Relaxed structures: Fm-3m CaF2(111) on Fm-3m NaF(100)

5 cells of CaF2(111) on 6 of NaF(100), with [1-21] along [011]; the film is strained by +0.5% and −3.3% in the plane and +1.5% along its normal. The learned potential PET-MAD placed the film on the substrate, for up to three pairs of terminations. DFT then relaxed up to 6 Å on each side of the interface, with the rest of the substrate held and the rest of the film rigid, and the same atoms of each slab alone.

The interface (30 Ca, 108 F and 48 Na atoms), relaxed in r2SCAN+rVV10:
186
Lattice="-6.4288 0 0 -3.2144 -9.6432 0 0 0 50.4" pbc="T T F"
F -6.427 -6.431 7.335
F -3.212 -6.431 7.335
F -6.427 -3.216 7.335
F -3.212 -3.216 7.335
F -6.427 -0.002 7.335
F -3.212 -0.002 7.335
Na -8.035 -8.039 7.372
Na -4.821 -8.039 7.372
Na -8.035 -4.824 7.372
Na -4.821 -4.824 7.372
Na -4.821 -1.61 7.372
Na -1.607 -1.61 7.372
Na -9.637 -9.64 9.646
Na -6.423 -9.64 9.646
Na -6.423 -6.426 9.646
Na -3.209 -6.426 9.646
Na -6.423 -3.212 9.646
Na -3.209 -3.212 9.646
F -8.028 -8.032 9.652
F -4.814 -8.032 9.652
F -8.028 -4.818 9.652
F -4.814 -4.818 9.652
F -4.814 -1.603 9.652
F -1.6 -1.603 9.652
Na -8.036 -8.036 11.94
Na -4.822 -8.036 11.94
F -6.429 -6.429 11.94
F -3.214 -6.429 11.94
Na -4.822 -4.822 11.94
Na -1.607 -4.822 11.94
F -6.429 -3.214 11.94
F -3.214 -3.214 11.94
Na -4.822 -1.607 11.94
Na -1.607 -1.607 11.94
F -3.214 0 11.94
F 0 0 11.94
F -8.036 -8.036 14.213
F -4.822 -8.036 14.213
Na -6.429 -6.429 14.213
Na -3.214 -6.429 14.213
F -4.822 -4.822 14.213
F -1.607 -4.822 14.213
Na -6.429 -3.214 14.213
Na -3.214 -3.214 14.213
F -4.822 -1.607 14.213
F -1.607 -1.607 14.213
Na -3.214 0 14.213
Na 0 0 14.213
Na -8.036 -8.036 16.486
Na -4.822 -8.036 16.486
F -6.429 -6.429 16.486
F -3.214 -6.429 16.486
Na -4.822 -4.822 16.486
Na -1.607 -4.822 16.486
F -6.429 -3.214 16.486
F -3.214 -3.214 16.486
Na -4.822 -1.607 16.486
Na -1.607 -1.607 16.486
F -3.214 0 16.486
F 0 0 16.486
Na -6.423 -9.642 18.769
Na -3.224 -9.642 18.778
F -8.039 -8.037 18.768
F -4.822 -8.031 18.773
Na -6.427 -6.425 18.776
Na -3.22 -6.425 18.783
F -4.823 -4.814 18.778
F -1.609 -4.825 18.778
Na -6.434 -3.215 18.783
Na -3.213 -3.216 18.776
F -4.824 -1.603 18.769
F -1.607 -1.609 18.774
F -6.399 -9.642 21.04
Na -8.03 -8.04 21.041
Na -4.816 -1.598 21.042
F -3.252 -9.641 21.075
Na -4.834 -8.022 21.083
F -6.415 -6.421 21.054
F -3.233 -6.436 21.077
Na -8.038 -4.836 21.087
Na -4.824 -4.802 21.087
F -6.447 -3.2 21.078
F -3.201 -3.216 21.056
Na -1.619 -1.616 21.082
F -7.998 -8.063 23.243
F -4.785 -1.57 23.246
Na -6.43 -9.639 23.33
Na -3.216 -9.636 23.342
Na -6.43 -6.387 23.348
Na -3.21 -6.485 23.371
F -8.038 -4.87 23.372
F -4.826 -4.766 23.377
Na -3.216 -3.252 23.351
Na -6.424 -3.15 23.374
F -4.863 -8.01 23.532
F -1.651 -1.63 23.552
F -2.943 -7.67 25.554
F -6.209 -5.845 25.557
F -2.994 -3.814 25.557
F -6.154 -1.991 25.556
F -3.024 -0.002 25.553
Ca -5.106 -7.741 26.267
Ca -1.89 -1.914 26.258
Ca -8.316 -5.762 26.379
Ca -5.101 -3.896 26.377
Ca -5.094 -0.008 26.427
F -4.053 -5.796 27.145
F -7.268 -3.861 27.144
F -0.836 -0.007 27.102
F -7.26 -7.723 27.176
F -4.042 -1.933 27.172
F -5.064 -7.732 28.676
F -8.288 -5.783 28.702
F -5.073 -3.874 28.7
F -1.849 -1.926 28.675
F -5.082 -0.008 28.715
Ca -7.217 -7.715 29.508
Ca -4.015 -5.806 29.505
Ca -7.229 -3.85 29.504
Ca -4.001 -1.942 29.507
Ca -0.808 -0.008 29.5
F -2.95 -7.723 30.307
F -6.166 -5.793 30.306
F -2.952 -3.865 30.306
F -6.164 -1.935 30.307
F -2.954 -0.007 30.308
F -7.189 -7.721 31.865
F -3.975 -5.793 31.865
F -7.189 -3.864 31.865
F -3.975 -1.935 31.865
F -0.76 -0.007 31.865
Ca -2.919 -7.722 32.674
Ca -6.134 -5.793 32.674
Ca -2.919 -3.865 32.674
Ca -6.134 -1.936 32.674
Ca -2.919 -0.007 32.674
F -5.078 -7.722 33.483
F -8.293 -5.794 33.483
F -5.078 -3.865 33.483
F -1.864 -1.936 33.483
F -5.078 -0.008 33.483
F -2.903 -7.721 35.046
F -6.118 -5.793 35.046
F -2.903 -3.864 35.046
F -6.118 -1.935 35.046
F -2.903 -0.007 35.046
Ca -5.062 -7.722 35.855
Ca -8.277 -5.793 35.855
Ca -5.062 -3.865 35.855
Ca -1.848 -1.936 35.855
Ca -5.062 -0.007 35.855
F -7.221 -7.722 36.664
F -4.007 -5.794 36.664
F -7.221 -3.865 36.664
F -4.007 -1.936 36.664
F -0.792 -0.008 36.664
F -5.024 -7.723 38.227
F -8.238 -5.794 38.227
F -5.024 -3.866 38.227
F -1.809 -1.937 38.227
F -5.024 -0.008 38.227
Ca -7.18 -7.722 39.042
Ca -3.966 -5.794 39.042
Ca -7.18 -3.865 39.042
Ca -3.966 -1.936 39.042
Ca -0.752 -0.008 39.042
F -2.905 -7.723 39.85
F -6.119 -5.794 39.85
F -2.905 -3.865 39.85
F -6.119 -1.937 39.85
F -2.905 -0.008 39.85
F -7.139 -7.721 41.39
F -3.925 -5.792 41.39
F -7.139 -3.864 41.39
F -3.925 -1.935 41.39
F -0.71 -0.006 41.39
Ca -2.867 -7.723 42.205
Ca -6.081 -5.794 42.205
Ca -2.867 -3.865 42.205
Ca -6.081 -1.937 42.205
Ca -2.867 -0.008 42.205
F -5.011 -7.719 43.043
F -8.225 -5.79 43.043
F -5.011 -3.862 43.043
F -1.796 -1.933 43.043
F -5.011 -0.004 43.043

The strained slab of Fm-3m CaF2(111) alone (30 Ca and 60 F atoms), relaxed in r2SCAN+rVV10:
90
Lattice="-6.4288 0 0 -3.2144 -9.6432 0 0 0 30.72" pbc="T T F"
F -2.966 -7.722 6.605
F -6.18 -5.793 6.605
F -2.965 -3.865 6.605
F -6.18 -1.936 6.605
F -2.965 -0.007 6.606
Ca -5.11 -7.722 7.43
Ca -8.324 -5.793 7.43
Ca -5.11 -3.864 7.43
Ca -1.895 -1.936 7.43
Ca -5.11 -0.007 7.43
F -7.266 -7.722 8.242
F -4.052 -5.793 8.242
F -7.266 -3.865 8.242
F -4.052 -1.936 8.242
F -0.838 -0.007 8.242
F -5.074 -7.721 9.782
F -8.289 -5.792 9.782
F -5.074 -3.864 9.782
F -1.86 -1.935 9.782
F -5.074 -0.006 9.782
Ca -7.229 -7.721 10.594
Ca -4.014 -5.792 10.594
Ca -7.229 -3.863 10.594
Ca -4.014 -1.935 10.594
Ca -0.8 -0.006 10.594
F -2.954 -7.721 11.401
F -6.169 -5.792 11.401
F -2.954 -3.864 11.401
F -6.169 -1.935 11.401
F -2.954 -0.006 11.401
F -7.19 -7.72 12.96
F -3.975 -5.791 12.96
F -7.19 -3.862 12.96
F -3.975 -1.934 12.96
F -0.761 -0.005 12.96
Ca -2.92 -7.72 13.769
Ca -6.135 -5.791 13.769
Ca -2.92 -3.863 13.769
Ca -6.135 -1.934 13.769
Ca -2.92 -0.005 13.769
F -5.079 -7.72 14.578
F -8.293 -5.792 14.578
F -5.079 -3.863 14.578
F -1.865 -1.934 14.578
F -5.079 -0.006 14.578
F -2.904 -7.72 16.142
F -6.118 -5.791 16.142
F -2.904 -3.862 16.142
F -6.118 -1.934 16.142
F -2.904 -0.005 16.142
Ca -5.063 -7.72 16.951
Ca -8.277 -5.791 16.951
Ca -5.063 -3.863 16.951
Ca -1.849 -1.934 16.951
Ca -5.063 -0.005 16.951
F -7.222 -7.72 17.76
F -4.008 -5.792 17.76
F -7.222 -3.863 17.76
F -4.008 -1.934 17.76
F -0.793 -0.006 17.76
F -5.024 -7.721 19.323
F -8.239 -5.792 19.323
F -5.024 -3.864 19.323
F -1.81 -1.935 19.323
F -5.024 -0.006 19.323
Ca -7.181 -7.72 20.138
Ca -3.967 -5.792 20.138
Ca -7.181 -3.863 20.138
Ca -3.967 -1.935 20.138
Ca -0.752 -0.006 20.138
F -2.906 -7.721 20.945
F -6.12 -5.792 20.945
F -2.906 -3.863 20.945
F -6.12 -1.935 20.945
F -2.906 -0.006 20.945
F -7.14 -7.719 22.486
F -3.925 -5.79 22.486
F -7.14 -3.862 22.486
F -3.926 -1.933 22.486
F -0.711 -0.005 22.486
Ca -2.868 -7.721 23.301
Ca -6.082 -5.792 23.301
Ca -2.868 -3.863 23.301
Ca -6.082 -1.935 23.301
Ca -2.868 -0.006 23.301
F -5.011 -7.717 24.139
F -8.226 -5.788 24.139
F -5.011 -3.86 24.139
F -1.797 -1.931 24.139
F -5.011 -0.002 24.139
